Relaxed crystal structures

Na7BiSn2O10 (C2), relaxed in r2SCAN+rVV10:
{"group": "C2", "cell": {"a": 5.578, "b": 16.202, "c": 5.704, "beta": 108.25}, "sites": [["Sn", "2a", 0, 0, 0], ["Sn", "2a", 0, 0.1942, 0], ["Bi", "2a", 0, 0.7982, 0], ["Na", "2a", 0, 0.4023, 0], ["Na", "2a", 0, 0.5918, 0], ["Na", "2b", 0, 0.0941, 0.5], ["Na", "2b", 0, 0.3042, 0.5], ["Na", "2b", 0, 0.4993, 0.5], ["Na", "2b", 0, 0.688, 0.5], ["Na", "2b", 0, 0.9011, 0.5], ["O", "4c", 0.7816, -0.0033, 0.218], ["O", "4c", 0.7559, 0.2083, 0.2163], ["O", "4c", 0.7139, 0.3944, 0.2174], ["O", "4c", 0.7114, 0.6007, 0.2144], ["O", "4c", 0.75, 0.7844, 0.215]]}

Na11BiSn4O16 (P2), relaxed in r2SCAN+rVV10:
{"group": "P2", "cell": {"a": 5.553, "b": 12.889, "c": 5.71, "beta": 108.48}, "sites": [["Sn", "1a", 0, 0, 0], ["Na", "1c", 0.5, 0.1248, 0], ["Bi", "1a", 0, 0.2555, 0], ["Sn", "1c", 0.5, 0.3871, 0], ["Na", "1a", 0, 0.5109, 0], ["Sn", "1c", 0.5, 0.6352, 0], ["Sn", "1a", 0, 0.7563, 0], ["Na", "1c", 0.5, 0.8854, 0], ["Na", "1d", 0.5, 0.0006, 0.5], ["Na", "1b", 0, 0.1254, 0.5], ["Na", "1d", 0.5, 0.2493, 0.5], ["Na", "1b", 0, 0.3942, 0.5], ["Na", "1d", 0.5, 0.5161, 0.5], ["Na", "1b", 0, 0.628, 0.5], ["Na", "1d", 0.5, 0.7653, 0.5], ["Na", "1b", 0, 0.8814, 0.5], ["O", "2e", 0.7823, 0.0078, 0.2174], ["O", "2e", 0.2162, 0.1375, 0.2192], ["O", "2e", 0.7505, 0.2756, 0.2153], ["O", "2e", 0.2546, 0.372, 0.2156], ["O", "2e", 0.7026, 0.5075, 0.2127], ["O", "2e", 0.2556, 0.6434, 0.2133], ["O", "2e", 0.7567, 0.741, 0.2135], ["O", "2e", 0.2128, 0.8765, 0.215]]}

K12BiInSn4O18 (Cm), relaxed in r2SCAN+rVV10:
{"group": "Cm", "cell": {"a": 21.008, "b": 10.344, "c": 5.77, "beta": 90.35}, "sites": [["Bi", "2a", 0.0314, 0, 0.2392], ["In", "2a", 0.966, 0, 0.7403], ["Sn", "2a", 0.3632, 0, 0.2501], ["Sn", "2a", 0.3031, 0, 0.7491], ["Sn", "2a", 0.6965, 0, 0.2498], ["Sn", "2a", 0.6365, 0, 0.7481], ["O", "2a", 0.1229, 0, 0.3295], ["O", "2a", 0.8765, 0, 0.8491], ["O", "2a", 0.4526, 0, 0.3273], ["O", "2a", 0.2137, 0, 0.8256], ["O", "2a", 0.7855, 0, 0.3333], ["O", "2a", 0.5469, 0, 0.8213], ["O", "4b", 0.0149, 0.1343, 0.9768], ["O", "4b", 0.9923, 0.1344, 0.4697], ["O", "4b", 0.3415, 0.129, 0.9876], ["O", "4b", 0.3246, 0.129, 0.4873], ["O", "4b", 0.6751, 0.1289, 0.9868], ["O", "4b", 0.6577, 0.1291, 0.486], ["K", "4b", 0.0459, 0.3432, 0.2203], ["K", "4b", 0.9543, 0.3369, 0.719], ["K", "4b", 0.3773, 0.3391, 0.2193], ["K", "4b", 0.2875, 0.3393, 0.7221], ["K", "4b", 0.7148, 0.3355, 0.218], ["K", "4b", 0.6217, 0.3369, 0.7192]]}

Na13Sn4TcO18 (C2), relaxed in r2SCAN+rVV10:
{"group": "C2", "cell": {"a": 5.533, "b": 28.831, "c": 5.677, "beta": 108.87}, "sites": [["Tc", "2a", 0, -0.0021, 0], ["Na", "2a", 0, 0.5566, 0], ["Sn", "2a", 0, 0.1117, 0], ["Sn", "2a", 0, 0.6668, 0], ["Na", "2a", 0, 0.2225, 0], ["Sn", "2a", 0, 0.7778, 0], ["Sn", "2a", 0, 0.3347, 0], ["Na", "2a", 0, 0.887, 0], ["Na", "2a", 0, 0.443, 0], ["Na", "2b", 0, 0.506, 0.5], ["Na", "2b", 0, 0.0598, 0.5], ["Na", "2b", 0, 0.6097, 0.5], ["Na", "2b", 0, 0.1709, 0.5], ["Na", "2b", 0, 0.7241, 0.5], ["Na", "2b", 0, 0.2741, 0.5], ["Na", "2b", 0, 0.8334, 0.5], ["Na", "2b", 0, 0.3804, 0.5], ["Na", "2b", 0, 0.9362, 0.5], ["O", "4c", 0.7966, 0.0026, 0.1988], ["O", "4c", 0.2016, 0.0543, 0.2033], ["O", "4c", 0.7561, 0.1161, 0.2152], ["O", "4c", 0.2553, 0.1597, 0.2143], ["O", "4c", 0.7047, 0.2206, 0.2148], ["O", "4c", 0.2544, 0.2813, 0.2094], ["O", "4c", 0.7552, 0.3264, 0.2157], ["O", "4c", 0.2215, 0.3846, 0.2308], ["O", "4c", 0.2159, 0.9596, 0.2158]]}

Na15Sn4ReO18F2 (P2), relaxed in r2SCAN+rVV10:
{"group": "P2", "cell": {"a": 5.536, "b": 16.099, "c": 5.678, "beta": 108.44}, "sites": [["Re", "1a", 0, 0.9961, 0], ["Na", "1c", 0.5, 0.0993, 0], ["Sn", "1a", 0, 0.1999, 0], ["Sn", "1c", 0.5, 0.298, 0], ["Na", "1a", 0, 0.398, 0], ["Sn", "1c", 0.5, 0.4974, 0], ["Sn", "1a", 0, 0.5985, 0], ["Na", "1c", 0.5, 0.6957, 0], ["Na", "1a", 0, 0.7901, 0], ["Na", "1c", 0.5, 0.8943, 0], ["Na", "1d", 0.5, 0.0063, 0.5], ["Na", "1b", 0, 0.1062, 0.5], ["Na", "1d", 0.5, 0.1957, 0.5], ["Na", "1b", 0, 0.3059, 0.5], ["Na", "1d", 0.5, 0.4027, 0.5], ["Na", "1b", 0, 0.4916, 0.5], ["Na", "1d", 0.5, 0.595, 0.5], ["Na", "1b", 0, 0.687, 0.5], ["Na", "1d", 0.5, 0.7698, 0.5], ["Na", "1b", 0, 0.8943, 0.5], ["O", "2e", 0.7948, 0.0019, 0.2021], ["O", "2e", 0.1975, 0.0936, 0.1995], ["O", "2e", 0.7557, 0.2053, 0.214], ["O", "2e", 0.2551, 0.2832, 0.2154], ["O", "2e", 0.7044, 0.3924, 0.2145], ["O", "2e", 0.2545, 0.5011, 0.2096], ["O", "2e", 0.755, 0.5824, 0.2159], ["O", "2e", 0.2221, 0.6861, 0.2279], ["F", "2e", 0.739, 0.805, 0.2593], ["O", "2e", 0.2154, 0.9251, 0.2112]]}

Na15Sn4IO18F2 (P2), relaxed in r2SCAN+rVV10:
{"group": "P2", "cell": {"a": 5.55, "b": 16.144, "c": 5.692, "beta": 108.32}, "sites": [["I", "1a", 0, 0.9994, 0], ["Na", "1c", 0.5, 0.099, 0], ["Sn", "1a", 0, 0.202, 0], ["Sn", "1c", 0.5, 0.2985, 0], ["Na", "1a", 0, 0.3988, 0], ["Sn", "1c", 0.5, 0.4977, 0], ["Sn", "1a", 0, 0.5985, 0], ["Na", "1c", 0.5, 0.6958, 0], ["Na", "1a", 0, 0.7911, 0], ["Na", "1c", 0.5, 0.8921, 0], ["Na", "1d", 0.5, -0.0024, 0.5], ["Na", "1b", 0, 0.1048, 0.5], ["Na", "1d", 0.5, 0.1954, 0.5], ["Na", "1b", 0, 0.3066, 0.5], ["Na", "1d", 0.5, 0.404, 0.5], ["Na", "1b", 0, 0.4924, 0.5], ["Na", "1d", 0.5, 0.5948, 0.5], ["Na", "1b", 0, 0.6881, 0.5], ["Na", "1d", 0.5, 0.7679, 0.5], ["Na", "1b", 0, 0.8921, 0.5], ["O", "2e", 0.7937, 0.0033, 0.2043], ["O", "2e", 0.199, 0.0929, 0.2001], ["O", "2e", 0.7567, 0.2057, 0.2122], ["O", "2e", 0.2564, 0.2825, 0.2176], ["O", "2e", 0.7043, 0.3916, 0.214], ["O", "2e", 0.2554, 0.5001, 0.2094], ["O", "2e", 0.7551, 0.5813, 0.2156], ["O", "2e", 0.2215, 0.6846, 0.2273], ["F", "2e", 0.7362, 0.802, 0.2624], ["O", "2e", 0.2114, 0.923, 0.2074]]}

Na15Sn4ReO18F2 (P-1), relaxed in r2SCAN+rVV10:
{"group": "P-1", "cell": {"a": 5.543, "b": 16.106, "c": 5.661, "alpha": 90.63, "beta": 109.55, "gamma": 90.54}, "sites": [["Re", "1a", 0, 0, 0], ["Na", "2i", 0.4989, 0.0992, -0.0087], ["Na", "2i", 0.0027, 0.1979, -0.0124], ["Sn", "2i", 0.482, 0.3044, 0.9693], ["Sn", "2i", -0.0027, 0.4004, -0.0062], ["Na", "1e", 0.5, 0.5, 0], ["Na", "1f", 0.5, 0, 0.5], ["Na", "2i", 0.0162, 0.1014, 0.5101], ["Na", "2i", 0.4926, 0.1995, 0.4857], ["Na", "2i", -0.0001, 0.2982, 0.4912], ["Na", "2i", 0.5025, 0.4066, 0.4888], ["Na", "1g", 0, 0.5, 0.5], ["O", "2i", 0.7932, 0.0027, 0.2039], ["O", "2i", 0.2131, 0.0842, 0.2079], ["O", "2i", 0.2047, 0.9183, 0.2105], ["F", "2i", 0.7265, 0.2083, 0.2305], ["O", "2i", 0.7139, 0.7901, 0.2362], ["O", "2i", 0.2564, 0.3116, 0.2009], ["O", "2i", 0.2573, 0.6894, 0.2247], ["O", "2i", 0.7496, 0.3885, 0.2016], ["O", "2i", 0.7637, 0.6037, 0.2256], ["O", "2i", 0.2063, 0.4998, 0.2153]]}

Na15Sn4ReO18F2 (P-1), relaxed in r2SCAN+rVV10:
{"group": "P-1", "cell": {"a": 5.541, "b": 32.064, "c": 5.667, "alpha": 90.29, "beta": 109.54, "gamma": 90.25}, "sites": [["Na", "1a", 0, 0, 0], ["Na", "2i", 0.5022, 0.0496, 0.0012], ["Re", "2i", 0.0037, 0.0999, 0.0019], ["Na", "2i", 0.5015, 0.1498, 0.9928], ["Na", "2i", 0.0035, 0.1992, 0.9876], ["Sn", "2i", 0.4802, 0.2529, 0.9673], ["Sn", "2i", 0.9934, 0.3009, 0.9887], ["Na", "2i", 0.495, 0.3514, -0.0072], ["Sn", "2i", -0.0042, 0.4009, -0.0053], ["Sn", "2i", 0.498, 0.4501, -0.0022], ["Na", "1c", 0, 0.5, 0], ["Na", "1f", 0.5, 0, 0.5], ["Na", "2i", 0.0027, 0.0504, 0.501], ["Na", "2i", 0.5091, 0.0998, 0.4962], ["Na", "2i", 0.0187, 0.1511, 0.511], ["Na", "2i", 0.4938, 0.2, 0.487], ["Na", "2i", -0.0016, 0.2499, 0.489], ["Na", "2i", 0.4978, 0.304, 0.4847], ["Na", "2i", -0.0043, 0.3516, 0.4933], ["Na", "2i", 0.495, 0.3976, 0.4958], ["Na", "2i", -0.002, 0.4534, 0.4975], ["Na", "1h", 0.5, 0.5, 0.5], ["F", "2i", 0.7412, 0.0002, 0.2619], ["F", "2i", 0.727, 0.2045, 0.2308], ["O", "2i", 0.212, 0.0582, 0.2089], ["O", "2i", 0.2084, 0.9421, 0.2051], ["O", "2i", 0.7976, 0.1009, 0.2064], ["O", "2i", 0.789, 0.9004, 0.2004], ["O", "2i", 0.2149, 0.1419, 0.2106], ["O", "2i", 0.203, 0.859, 0.2095], ["O", "2i", 0.7137, 0.7945, 0.236], ["O", "2i", 0.2544, 0.2564, 0.1986], ["O", "2i", 0.2591, 0.7442, 0.2267], ["O", "2i", 0.7458, 0.2952, 0.1971], ["O", "2i", 0.7672, 0.701, 0.2297], ["O", "2i", 0.1995, 0.3508, 0.2075], ["O", "2i", 0.213, 0.649, 0.2228], ["O", "2i", 0.7539, 0.4056, 0.2103], ["O", "2i", 0.7615, 0.5941, 0.2192], ["O", "2i", 0.2551, 0.4453, 0.2121], ["O", "2i", 0.2599, 0.5546, 0.2172], ["O", "2i", 0.7061, 0.4999, 0.215]]}
